Relaxed surfaces of ZrTiCo4 (F-43m)

Miller indices refer to the conventional cell with roughly a = 6.8 Å. A slab's termination, or an adsorbate's site, needn't be the most stable one. Unless it was free, the lattice is the bulk crystal's, which may come from another functional.

A (111) slab (12 Co, 3 Ti and 3 Zr atoms, net moment 11.9 μB), relaxed in r2SCAN with the first 6 atoms held:
18
Lattice="4.8256 0 0 -2.4128 4.1791 0 0 0 25.342" pbc="T T F"
Co 2.413 0.002 11.44
Co 1.208 2.089 11.44
Co 3.617 2.089 11.44
Ti 0 0 12.917
Co 2.413 1.393 13.407
Zr 0 2.786 13.902
Co 0 1.36 7.611
Co -1.235 3.499 7.611
Co 1.235 3.499 7.611
Ti 2.413 1.393 8.701
Co 0 2.786 9.517
Zr 0 0 9.958
Co 1.212 0.7 15.414
Co 3.614 0.7 15.414
Co 2.413 2.779 15.414
Ti 0 2.786 16.777
Co 0 0 17.351
Zr 2.413 1.393 17.831

A (111) slab (24 Co, 6 Ti and 6 Zr atoms, net moment 24.3 μB), relaxed in r2SCAN with the first 16 atoms held:
36
Lattice="4.8256 0 0 0 8.3582 0 0 0 26.8203" pbc="T T F"
Ti 0 0 11.44
Ti 2.413 4.179 11.44
Co 2.413 1.393 11.93
Co 0 5.572 11.93
Zr 0 2.786 12.425
Zr 2.413 6.965 12.425
Co 1.205 0.695 13.903
Co 3.621 0.695 13.903
Co 2.413 2.788 13.903
Co 1.208 4.875 13.903
Co 3.617 4.875 13.903
Co 0 6.967 13.903
Ti 0 2.786 15.38
Ti 2.413 6.965 15.38
Co 0 0 15.871
Co 2.413 4.179 15.871
Ti 2.413 1.423 7.861
Co 0 2.685 8.038
Co 2.413 7.141 8.039
Zr 0 8.099 8.438
Zr 2.413 4.368 8.453
Co 0 4.204 9.921
Co 2.413 0.01 10.031
Co 1.201 2.086 9.97
Co 3.624 2.086 9.97
Co 1.218 6.262 9.978
Co 3.608 6.262 9.978
Zr 2.413 1.38 16.326
Zr 0 5.601 16.568
Co 2.413 5.734 17.621
Co 1.248 3.399 17.773
Co 3.578 3.399 17.773
Co 1.198 7.764 17.881
Co 3.628 7.764 17.881
Co 0 1.46 17.95
Ti 2.413 1.247 19.125

A (100) slab (24 Co, 6 Ti and 6 Zr atoms, net moment 23 μB), relaxed in r2SCAN:
36
Lattice="6.8244 0 0 0 6.8244 0 0 0 25.2367" pbc="T T F"
Ti 5.118 1.706 7.793
Co 5.713 4.153 8.502
Co 4.523 6.084 8.502
Co 2.644 1.081 8.555
Co 0.768 2.331 8.555
Zr 3.171 3.658 9.044
Zr 0.241 6.579 9.044
Co 4.318 0.882 10.096
Co 5.919 2.53 10.096
Co 0.81 4.223 10.097
Co 2.602 6.014 10.097
Ti 5.118 5.118 10.847
Ti 1.706 1.706 10.878
Co 2.559 4.257 11.744
Co 0.853 5.98 11.744
Co 6.015 0.83 11.771
Co 4.221 2.582 11.771
Zr 3.443 0 12.618
Zr 6.794 3.412 12.618
Co 0.853 0.845 13.493
Co 2.559 2.568 13.493
Co 4.221 4.242 13.465
Co 6.015 5.994 13.465
Ti 5.118 1.706 14.39
Ti 1.706 5.118 14.359
Co 2.602 0.811 15.14
Co 0.81 2.602 15.14
Co 5.919 4.294 15.141
Co 4.318 5.942 15.141
Zr 0.241 0.246 16.193
Zr 3.171 3.166 16.193
Co 4.523 0.74 16.735
Co 5.713 2.672 16.735
Co 0.768 4.494 16.681
Co 2.644 5.743 16.681
Ti 5.118 5.118 17.443

A (311) slab (20 Co, 5 Ti and 5 Zr atoms, net moment 19.6 μB), relaxed in r2SCAN with the first 11 atoms held:
30
Lattice="4.8256 0 0 -2.4128 8.0024 0 0 0 24.5162" pbc="T T F"
Co 2.413 5.095 10.843
Zr 2.413 0.727 11.615
Co 1.205 3.273 11.874
Co 3.621 3.273 11.874
Co 2.413 7.274 11.871
Ti 0 5.82 12.13
Co 0 1.457 12.901
Zr 2.413 5.092 13.673
Co 0 3.636 13.928
Co -1.205 7.638 13.931
Co 1.205 7.638 13.931
Zr 2.413 7.977 7.51
Co 0 6.365 7.813
Co 1.154 2.527 7.915
Co 3.672 2.527 7.915
Ti 2.413 5.008 8.078
Co 2.413 0.683 8.708
Zr 0 4.371 9.62
Co -1.215 6.916 9.781
Co 1.215 6.916 9.781
Co 2.413 2.88 9.853
Ti 0 1.461 10.001
Ti 2.413 2.148 14.169
Co 0 5.868 15.006
Zr 0 1.501 15.79
Co -1.232 4.105 15.919
Co 1.232 4.105 15.919
Co 0 7.941 16.024
Ti 2.413 6.52 16.164
Co 2.413 2.144 16.525

A (110) slab (20 Co, 5 Ti and 5 Zr atoms, net moment 18.9 μB), relaxed in r2SCAN with the first 12 atoms held:
30
Lattice="4.8256 0 0 0 6.8244 0 0 0 25.8594" pbc="T T F"
Co 0 2.56 11.121
Co 2.413 5.973 11.117
Zr 0 0 12.326
Ti 2.413 1.706 12.326
Co 1.205 4.264 12.326
Co 3.621 4.264 12.326
Co 0 2.56 13.53
Co 2.413 5.973 13.534
Co 1.208 0.852 14.738
Co 3.617 0.852 14.738
Zr 2.413 3.412 14.738
Ti 0 5.118 14.738
Zr 0 6.787 7.432
Ti 2.413 1.789 7.665
Co 1.187 4.282 7.801
Co 3.639 4.282 7.801
Co 0 2.434 8.592
Co 2.413 6.098 8.593
Co 1.199 0.836 9.911
Co 3.627 0.836 9.911
Ti 0 5.167 9.89
Zr 2.413 3.416 9.988
Co 2.413 5.995 15.943
Co 0 2.535 15.95
Co 1.216 4.268 17.132
Co 3.61 4.268 17.132
Zr 0 6.791 17.17
Ti 2.413 1.869 17.257
Co 0 2.566 18.222
Co 2.413 6.244 18.177

A (331) slab (28 Co, 7 Ti and 7 Zr atoms, net moment 27.9 μB), relaxed in r2SCAN with the first 16 atoms held:
42
Lattice="4.8256 0 0 2.4128 10.5172 0 0 0 25.7652" pbc="T T F"
Co 2.413 0.001 11.216
Co 3.621 5.257 11.219
Co 6.03 5.257 11.219
Ti 2.413 2.768 11.805
Co 2.413 7.198 12.003
Zr 4.826 1.107 12.197
Co 4.826 3.876 12.782
Co 3.617 9.132 12.784
Co 6.034 9.132 12.784
Ti 4.826 6.642 13.371
Co 2.413 0.555 13.568
Zr 2.413 4.982 13.763
Co 1.208 2.49 14.35
Co 3.617 2.49 14.35
Co 2.413 7.75 14.348
Ti 0 0 14.937
Zr 4.826 0.234 7.634
Co 4.826 2.978 8.193
Co 3.587 8.166 8.38
Co 6.064 8.166 8.38
Ti 4.826 5.581 8.817
Co 4.826 10.072 8.82
Zr 2.413 3.747 8.952
Co 1.203 1.423 9.649
Co 3.623 1.423 9.649
Co 2.413 6.491 9.553
Ti 2.413 9.426 10.221
Co 4.826 3.337 10.473
Zr 4.826 7.757 10.673
Co 4.826 4.423 15.123
Zr 4.826 8.817 15.298
Co 2.413 1.164 15.907
Co 3.614 6.336 15.946
Co 6.037 6.336 15.946
Ti 2.413 4.106 16.604
Co 2.413 8.25 16.781
Zr 4.826 2.219 16.895
Co 3.64 10.16 17.278
Co 6.011 10.16 17.278
Co 4.826 4.899 17.426
Ti 4.826 7.576 17.817
Co 2.413 1.955 18.004

A (211) slab (32 Co, 8 Ti and 8 Zr atoms, net moment 32.1 μB), relaxed in r2SCAN with the first 18 atoms held:
48
Lattice="4.8256 0 0 0 11.8203 0 0 0 25.4467" pbc="T T F"
Zr 0 0 10.982
Co 0 4.435 10.982
Ti 0 8.865 10.982
Co 2.413 10.342 10.98
Co 1.208 2.462 11.679
Co 3.617 2.462 11.679
Co 2.413 0.495 12.375
Ti 2.413 4.925 12.375
Co 0 6.402 12.373
Zr 2.413 7.88 12.375
Co 1.205 10.342 13.072
Co 3.621 10.342 13.072
Ti 0 0.985 13.768
Co 2.413 2.462 13.766
Zr 0 3.94 13.768
Co 0 8.375 13.768
Co 1.208 6.402 14.465
Co 3.617 6.402 14.465
Co 1.23 2.425 7.664
Co 3.595 2.425 7.664
Co 2.413 6.201 8.23
Zr 0 7.995 8.208
Co 0 0.373 8.258
Ti 0 4.952 8.332
Co 1.221 10.311 8.906
Co 3.605 10.311 8.906
Ti 2.413 0.818 9.243
Co 2.413 8.33 9.518
Co 0 2.468 9.596
Zr 2.413 3.866 9.641
Co 1.2 6.405 10.265
Co 3.626 6.405 10.265
Ti 2.413 8.814 15.142
Zr 2.413 11.793 15.148
Co 2.413 4.448 15.165
Co 0 10.33 15.178
Co 1.218 2.494 15.876
Co 3.607 2.494 15.876
Ti 0 4.893 16.456
Co 0 0.623 16.65
Co 2.413 6.34 16.581
Zr 0 7.891 16.672
Co 1.241 10.501 17.192
Co 3.585 10.501 17.192
Co 2.413 8.424 17.458
Ti 2.413 1.183 17.726
Co 0 2.938 17.84
Zr 2.413 4.284 17.982

A (210) slab (28 Co, 7 Ti and 7 Zr atoms, net moment 27.1 μB), relaxed in r2SCAN with the first 15 atoms held:
42
Lattice="6.8244 0 0 -3.4122 7.63 0 0 0 25.3021" pbc="T T F"
Co 0.852 3.433 10.932
Co 2.56 7.247 10.934
Zr 0 6.104 11.315
Co 4.264 1.145 11.698
Co 2.56 4.961 11.696
Ti -1.706 3.815 12.078
Co 2.56 2.669 12.46
Co -2.56 6.485 12.458
Zr 0 1.526 12.841
Co 2.56 0.383 13.222
Co 0.852 4.197 13.224
Ti 1.706 6.867 13.604
Co 4.264 1.907 13.984
Co -0.852 5.721 13.986
Zr 3.412 4.578 14.367
Ti 5.323 2.479 7.826
Co 3.914 4.878 8.059
Co 2.546 1.221 8.218
Zr 3.403 7.502 8.253
Co 0.848 2.671 8.651
Co -0.804 6.499 8.76
Ti 1.471 5.187 8.87
Co 4.376 0.319 9.295
Co -0.871 4.213 9.386
Zr 3.367 3.065 9.862
Co -0.846 1.902 10.176
Co 4.232 5.731 10.159
Ti 1.673 0.738 10.521
Co -0.846 3.412 14.739
Co -2.533 7.242 14.726
Ti 1.681 2.25 15.151
Co 5.962 1.134 15.521
Co 0.783 4.913 15.527
Zr 3.539 0.039 16.012
Co 4.301 2.782 16.286
Co 2.57 6.451 16.264
Ti -1.842 5.382 16.688
Co 2.602 4.196 16.946
Co 0.84 0.279 16.973
Co 2.329 1.91 17.375
Zr -0.165 2.909 17.414
Co 0.694 5.498 17.659
